Relaxed surfaces of SrPbTe2 (P4/mmm)

Miller indices refer to the conventional cell with roughly a = 4.7 Å, c = 6.6 Å. A slab's termination, or an adsorbate's site, needn't be the most stable one. Unless it was free, the lattice is the bulk crystal's, which may come from another functional.

A (001) slab (2 Pb, 2 Sr and 4 Te atoms), relaxed in r2SCAN+rVV10 with the first 4 atoms held:
8
Lattice="4.6533 0 0 0 4.6533 0 0 0 25.2825" pbc="T T F"
Te 0 0 10.994
Pb 2.327 2.327 10.994
Sr 0 0 14.288
Te 2.327 2.327 14.288
Te 2.327 2.327 7.682
Sr 0 0 7.803
Pb 2.327 2.327 17.387
Te 0 0 17.554

A (110) slab (5 Pb, 5 Sr and 10 Te atoms), relaxed in r2SCAN+rVV10:
20
Lattice="6.5883 0 0 0 6.5807 0 0 0 28.5615" pbc="T T F"
Te 0 0 7.619
Sr 0 3.29 7.725
Te 3.294 3.29 7.698
Pb 3.294 0 7.881
Sr 0 0 10.929
Pb 3.294 3.29 10.902
Te 3.294 0 10.979
Te 0 3.29 10.975
Te 0 0 14.281
Pb 3.294 0 14.281
Sr 0 3.29 14.281
Te 3.294 3.29 14.281
Sr 0 0 17.633
Te 3.294 0 17.582
Te 0 3.29 17.586
Pb 3.294 3.29 17.66
Pb 3.294 0 20.681
Sr 0 3.29 20.837
Te 0 0 20.942
Te 3.294 3.29 20.863

A (114) slab (7 Pb, 7 Sr and 14 Te atoms), relaxed in r2SCAN+rVV10 with the first 12 atoms held:
28
Lattice="6.5807 0 0 0 14.7184 0 0 0 27.1828" pbc="T T F"
Sr 0 2.949 12.119
Te 3.29 2.949 12.119
Te 0 10.308 12.119
Pb 3.29 10.308 12.119
Te 0 0.007 13.591
Sr 3.29 0.007 13.591
Pb 0 7.366 13.591
Te 3.29 7.366 13.591
Te 0 4.424 15.064
Pb 3.29 4.424 15.064
Sr 0 11.783 15.064
Te 3.29 11.783 15.064
Te 0 11.721 7.647
Sr 3.29 11.67 7.916
Te 3.29 8.761 9.179
Sr 0 8.826 9.257
Pb 0 12.938 10.519
Te 0 5.86 10.592
Te 3.29 13.217 10.633
Sr 3.29 5.894 10.771
Pb 0 1.462 16.301
Te 3.29 1.602 16.474
Te 0 8.798 16.553
Sr 3.29 8.911 16.588
Pb 3.29 13.097 17.886
Te 0 13.309 17.975
Pb 0 10.499 19.105
Te 3.29 10.445 19.41

A (113) slab (7 Pb, 7 Sr and 14 Te atoms), relaxed in r2SCAN+rVV10 with the first 12 atoms held:
28
Lattice="6.5807 0 0 3.2904 11.8678 0 0 0 29.0997" pbc="T T F"
Sr 3.29 10.052 12.267
Te 6.581 10.052 12.267
Te 3.29 2.749 13.18
Pb 6.581 2.749 13.18
Te 3.29 7.315 14.093
Sr 6.581 7.315 14.093
Pb 3.29 0.013 15.006
Te 6.581 0.013 15.006
Sr 3.29 4.578 15.92
Te 6.581 4.578 15.92
Pb 3.29 9.144 16.833
Te 6.581 9.144 16.833
Te 6.581 10.861 7.786
Pb 3.29 10.85 8.09
Te 3.29 8.168 9.548
Pb 6.581 8.421 9.625
Sr 3.29 0.869 10.408
Te 6.581 0.946 10.401
Te 6.581 5.405 11.424
Pb 3.29 5.642 11.531
Sr 6.581 1.812 17.634
Te 3.29 1.791 17.716
Te 3.29 6.435 18.642
Pb 6.581 6.689 18.695
Sr 6.581 10.937 19.502
Te 3.29 11.018 19.551
Sr 3.29 8.283 21.169
Te 6.581 8.263 21.441
